Relaxed structures: Fm-3m AcH2(111) on Cmcm CaAg(010)

4 cells of AcH2(111) on 3 of CaAg(010), with [10-1] along [100]; the film is strained by −2.5% and −4.6% in the plane and +1.9% along its normal. The learned potential PET-MAD placed the film on the substrate, for up to three pairs of terminations. DFT then relaxed up to 6 Å on each side of the interface, with the rest of the substrate held and the rest of the film rigid, and the same atoms of each slab alone.

The interface (16 Ac, 18 Ag, 18 Ca and 32 H atoms), relaxed in r2SCAN+rVV10:
84
Lattice="3.9794 0 0 0 14.0859 0 0 0 43.2" pbc="T T F"
Ca 0.002 1.175 7.454
Ca 0.002 5.87 7.454
Ca 0.002 10.566 7.454
Ag 1.988 3.523 8.229
Ag 1.988 8.218 8.229
Ag 1.988 12.913 8.229
Ag 1.99 1.174 9.847
Ag 1.99 5.869 9.847
Ag 1.99 10.565 9.847
Ca 3.976 3.521 10.61
Ca 3.976 8.216 10.61
Ca 3.976 12.912 10.61
Ca 1.99 1.174 13.017
Ca 1.99 5.869 13.017
Ca 1.99 10.564 13.017
Ag 0 3.522 13.793
Ag 0 8.217 13.793
Ag 0 12.912 13.793
Ag 0 1.174 15.442
Ag 0 5.869 15.442
Ag 0 10.564 15.442
Ca 1.99 3.522 16.217
Ca 1.99 8.217 16.217
Ca 1.99 12.912 16.217
Ca 0.007 5.85 18.504
Ca 0.005 10.586 18.626
Ca 0.001 1.14 18.745
Ag 1.993 3.452 19.349
Ag 2.001 8.25 19.294
Ag 1.991 12.918 19.451
Ag 1.999 5.885 20.841
Ag 1.997 10.478 21.121
Ag 1.991 1.172 21.341
Ca 0.003 3.721 21.616
Ca 0.018 8.092 21.581
Ca 0 12.728 21.715
H 1.962 8.256 23.626
H 3.968 4.559 23.782
H 3.967 11.918 23.882
H 1.977 1.146 24.32
Ac 1.977 5.892 24.555
Ac 3.958 9.525 24.718
Ac 3.966 2.303 24.802
Ac 1.977 12.963 24.881
H 3.965 7.127 25.535
H 1.977 3.609 25.657
H 1.97 10.593 25.689
H 3.966 0.03 25.78
H 1.977 5.899 27.147
H 3.965 9.415 27.201
H 3.967 2.372 27.274
H 1.977 12.949 27.332
Ac 3.967 7.089 28.141
Ac 1.978 3.591 28.196
Ac 1.976 10.614 28.203
Ac 3.967 0.054 28.262
H 1.976 1.253 29.121
H 3.966 4.774 29.121
H 1.976 8.296 29.121
H 3.966 11.817 29.121
H 3.971 0.064 30.755
H 1.981 3.586 30.755
H 3.971 7.107 30.755
H 1.981 10.629 30.755
Ac 1.983 1.256 31.653
Ac 3.973 4.777 31.653
Ac 1.983 8.298 31.653
Ac 3.973 11.82 31.653
H 3.97 2.443 32.57
H 1.98 5.965 32.57
H 3.97 9.486 32.57
H 1.98 13.008 32.57
H 1.983 1.265 34.164
H 3.973 4.786 34.164
H 1.983 8.308 34.164
H 3.973 11.829 34.164
Ac 3.975 2.458 35.026
Ac 1.985 5.98 35.026
Ac 3.975 9.501 35.026
Ac 1.985 13.023 35.026
H 3.973 0.128 35.869
H 1.983 3.649 35.869
H 3.973 7.17 35.869
H 1.983 10.692 35.869

The strained slab of Fm-3m AcH2(111) alone (16 Ac and 32 H atoms), relaxed in r2SCAN+rVV10:
48
Lattice="3.9794 0 0 0 14.0859 0 0 0 25.6" pbc="T T F"
H 1.978 1.14 6.655
H 3.968 4.661 6.655
H 1.978 8.183 6.655
H 3.968 11.704 6.655
Ac 3.968 2.336 7.681
Ac 1.978 5.857 7.681
Ac 3.968 9.379 7.681
Ac 1.978 12.9 7.681
H 3.968 0.012 8.534
H 1.978 3.533 8.534
H 3.968 7.055 8.534
H 1.978 10.576 8.534
H 3.969 2.344 10.119
H 1.979 5.866 10.119
H 3.969 9.387 10.119
H 1.979 12.909 10.119
Ac 3.969 0.022 11.065
Ac 1.979 3.544 11.065
Ac 3.969 7.065 11.065
Ac 1.979 10.587 11.065
H 1.978 1.214 11.988
H 3.968 4.736 11.988
H 1.978 8.257 11.988
H 3.968 11.779 11.988
H 3.973 0.026 13.621
H 1.983 3.547 13.621
H 3.973 7.069 13.621
H 1.983 10.59 13.621
Ac 1.985 1.217 14.519
Ac 3.975 4.738 14.519
Ac 1.985 8.26 14.519
Ac 3.975 11.781 14.519
H 3.972 2.405 15.436
H 1.982 5.926 15.436
H 3.972 9.447 15.436
H 1.982 12.969 15.436
H 1.985 1.226 17.03
H 3.975 4.747 17.03
H 1.985 8.269 17.03
H 3.975 11.79 17.03
Ac 3.977 2.42 17.892
Ac 1.987 5.941 17.892
Ac 3.977 9.462 17.892
Ac 1.987 12.984 17.892
H 3.975 0.089 18.735
H 1.985 3.61 18.735
H 3.975 7.132 18.735
H 1.985 10.653 18.735
